Relaxed structures: Fm-3m HfO2(110) on F-43m GaSb(110)

3 cells of HfO2(110) on 2 of GaSb(110), with [1-1-2] along [001]; the film is strained by −1.0% and −1.0% in the plane and +1.1% along its normal. The learned potential PET-MAD placed the film on the substrate, for up to three pairs of terminations. DFT then relaxed up to 6 Å on each side of the interface, with the rest of the substrate held and the rest of the film rigid, and the same atoms of each slab alone.

The strained slab of Fm-3m HfO2(110) alone (33 Hf and 66 O atoms), relaxed in r2SCAN+rVV10:
99
Lattice="0 6.1097 0 -8.6404 0 0 0 0 32" pbc="T T F"
O -5.383 0.733 6.902
O -8.264 2.77 6.902
O -2.503 4.806 6.902
O -1.013 0.803 6.964
O -3.894 2.84 6.964
O -6.774 4.877 6.963
Hf -7.481 0.821 7.224
Hf -1.721 2.857 7.224
Hf -4.601 4.894 7.224
Hf -4.628 1.801 8.554
Hf -7.508 3.838 8.554
Hf -1.748 5.874 8.554
O -6.738 1.873 8.787
O -2.427 1.859 8.811
O -5.307 3.896 8.811
O -0.978 3.909 8.788
O -8.187 5.933 8.811
O -3.858 5.945 8.787
O -1.363 0.309 10.608
O -4.243 2.345 10.608
O -7.123 4.382 10.608
O -5.681 0.313 10.732
O -8.561 2.35 10.733
O -2.801 4.386 10.733
Hf -7.719 0.486 10.765
Hf -1.958 2.523 10.765
Hf -4.839 4.559 10.765
O -6.988 1.519 12.474
Hf -4.824 1.525 12.475
O -2.659 1.531 12.474
Hf -7.704 3.562 12.475
O -5.539 3.568 12.474
O -1.228 3.555 12.474
O -8.419 5.604 12.474
O -4.108 5.592 12.474
Hf -1.944 5.599 12.475
Hf -7.704 0.507 14.274
O -5.539 0.513 14.274
O -1.228 0.5 14.274
O -8.419 2.549 14.274
O -4.108 2.537 14.274
Hf -1.944 2.544 14.274
O -6.988 4.574 14.274
Hf -4.824 4.58 14.274
O -2.659 4.586 14.274
O -6.988 1.519 16.074
Hf -4.824 1.525 16.075
O -2.659 1.531 16.074
Hf -7.704 3.562 16.075
O -5.539 3.568 16.074
O -1.228 3.555 16.074
O -8.419 5.604 16.074
O -4.108 5.592 16.074
Hf -1.944 5.599 16.075
Hf -7.704 0.507 17.875
O -5.539 0.513 17.874
O -1.228 0.5 17.874
O -8.419 2.549 17.874
O -4.108 2.537 17.874
Hf -1.944 2.544 17.875
O -6.988 4.574 17.874
Hf -4.824 4.58 17.875
O -2.659 4.586 17.874
O -6.988 1.519 19.674
Hf -4.824 1.525 19.675
O -2.659 1.531 19.674
Hf -7.704 3.562 19.675
O -5.539 3.568 19.674
O -1.228 3.555 19.674
O -8.419 5.604 19.674
O -4.108 5.592 19.674
Hf -1.944 5.599 19.675
Hf -7.705 0.511 21.405
Hf -1.944 2.547 21.405
Hf -4.825 4.584 21.405
O -5.529 0.526 21.477
O -1.217 0.515 21.475
O -8.409 2.563 21.477
O -4.097 2.552 21.475
O -6.978 4.588 21.475
O -2.648 4.599 21.477
O -6.991 1.513 23.27
O -2.673 1.51 23.273
O -5.553 3.546 23.273
O -1.231 3.549 23.27
O -8.433 5.583 23.273
O -4.111 5.586 23.27
Hf -4.827 1.518 23.442
Hf -7.707 3.554 23.442
Hf -1.947 5.591 23.442
Hf -7.71 0.499 24.859
Hf -1.95 2.536 24.859
Hf -4.83 4.572 24.859
O -5.566 0.473 25.111
O -1.203 0.532 25.12
O -8.447 2.51 25.111
O -4.083 2.569 25.12
O -2.686 4.547 25.111
O -6.963 4.605 25.12
